Relaxed structures: P63/mmc Hf(0001) on P63/mmc CuS(0001)

4 cells of Hf(0001) on 3 of CuS(0001), with [2-1-10] along [1-100]; the film is strained by +2.2% and +2.2% in the plane and −0.8% along its normal. The learned potential PET-MAD placed the film on the substrate, for up to three pairs of terminations. DFT then relaxed up to 6 Å on each side of the interface, with the rest of the substrate held and the rest of the film rigid, and the same atoms of each slab alone.

The interface (Cu18Hf20S18), relaxed in r2SCAN+rVV10:
56
Lattice="0 6.5038 0 -5.6325 -3.2519 0 0 0 40.32" pbc="T T F"
Cu -1.903 -1.096 7.397
Cu -3.78 2.156 7.397
Cu -0.025 2.156 7.397
S -3.779 -0.013 7.595
S -0.024 -0.014 7.595
S -1.901 3.238 7.595
S -3.778 0.001 9.782
S -0.023 0.001 9.782
S -1.9 3.253 9.782
Cu -3.779 -2.167 10.469
Cu -1.902 1.084 10.469
Cu -0.024 4.336 10.469
S -3.755 -2.168 12.777
Cu -1.877 -1.084 12.777
S -1.877 1.084 12.777
Cu -3.755 2.168 12.777
Cu 0 2.168 12.777
S 0 4.336 12.777
Cu -3.755 -2.168 15.1
Cu -1.877 1.084 15.1
Cu 0 4.336 15.1
S -3.755 0 15.795
S 0 0 15.795
S -1.877 3.252 15.795
S -1.913 3.254 17.906
S -0.015 6.466 17.915
S -3.788 -0.015 17.975
Cu -0.068 2.124 18.531
Cu -1.908 -1.102 18.592
Cu -3.786 2.155 18.615
Cu -2.105 0.962 20.041
Cu -3.542 -1.422 20.738
Cu -4.609 0.829 20.813
S -0.174 2.171 20.799
S -3.439 2.701 21.043
S -1.367 5.551 21.143
Hf -2.449 0.763 22.923
Hf -5.186 2.398 23.041
Hf -5.125 -0.766 23.118
Hf -2.342 3.982 23.054
Hf -0.538 0.793 25.414
Hf -3.322 2.364 25.448
Hf -3.255 -0.854 25.48
Hf -0.507 4.053 25.503
Hf -5.184 -0.848 27.952
Hf -2.368 0.777 27.952
Hf -5.184 2.403 27.952
Hf -2.368 4.029 27.952
Hf -3.308 -0.854 30.502
Hf -0.492 0.772 30.502
Hf -3.308 2.398 30.502
Hf -0.492 4.024 30.502
Hf -5.188 -0.86 32.89
Hf -2.372 0.766 32.89
Hf -5.188 2.392 32.89
Hf -2.372 4.018 32.89

The strained slab of P63/mmc Hf(0001) alone (Hf20), relaxed in r2SCAN+rVV10:
20
Lattice="0 6.5038 0 -5.6325 -3.2519 0 0 0 23.04" pbc="T T F"
Hf -5.187 -0.804 6.654
Hf -2.37 0.822 6.654
Hf -5.187 2.448 6.654
Hf -2.37 4.074 6.654
Hf -3.313 -0.81 8.988
Hf -0.497 0.816 8.988
Hf -3.313 2.442 8.988
Hf -0.496 4.068 8.988
Hf -5.189 -0.807 11.518
Hf -2.372 0.819 11.518
Hf -5.189 2.445 11.518
Hf -2.372 4.071 11.518
Hf -3.313 -0.812 14.068
Hf -0.496 0.814 14.068
Hf -3.313 2.44 14.068
Hf -0.496 4.066 14.068
Hf -5.193 -0.818 16.457
Hf -2.376 0.808 16.457
Hf -5.193 2.434 16.457
Hf -2.376 4.06 16.457

The interface (Cu18Hf20S18), relaxed in r2SCAN+rVV10:
56
Lattice="0 6.5038 0 -5.6325 -3.2519 0 0 0 40.32" pbc="T T F"
S -1.883 1.079 6.978
Cu -3.761 2.163 6.963
Cu -0.006 2.163 6.963
S -3.761 4.331 6.978
S -0.006 4.331 6.978
Cu -1.883 5.415 6.963
Cu -5.629 1.081 9.254
Cu -1.874 1.081 9.254
Cu -3.752 4.333 9.254
S -3.753 -0.004 9.994
S -5.631 3.248 9.994
S -1.876 3.248 9.994
S -3.755 0 12.091
S 0 0 12.091
S -1.877 3.252 12.091
Cu -1.877 -1.084 12.786
Cu -3.755 2.168 12.786
Cu 0 2.168 12.786
Cu -3.755 -2.168 15.11
S -1.877 -1.084 15.11
Cu -1.877 1.084 15.11
S -3.755 2.168 15.11
S 0 2.168 15.11
Cu 0 4.336 15.11
Cu -3.734 2.288 17.544
Cu -0.073 2.086 17.557
Cu -1.753 5.36 17.559
S -3.729 -0.005 17.97
S -1.846 3.241 18.212
S -5.605 3.234 18.264
S -3.732 0.027 20.112
Cu -3.622 -1.742 21.406
Cu -5.305 0.937 21.353
Cu -2.215 0.978 21.387
S -1.821 3.283 21.516
S -5.592 -3.203 21.63
Hf -3.702 3.104 23.445
Hf -0.779 1.761 23.454
Hf -1.082 4.986 23.453
Hf -3.726 0.034 23.653
Hf -4.737 1.651 25.948
Hf -1.849 3.284 25.933
Hf -4.621 -1.649 25.951
Hf -1.827 0.098 25.951
Hf -3.728 0.035 28.437
Hf -0.912 1.661 28.437
Hf -3.728 3.287 28.437
Hf -0.912 4.913 28.437
Hf -4.668 -1.596 30.986
Hf -1.852 0.03 30.986
Hf -4.668 1.656 30.986
Hf -1.852 3.282 30.986
Hf -3.732 0.024 33.375
Hf -0.916 1.65 33.375
Hf -3.732 3.276 33.375
Hf -0.916 4.902 33.375
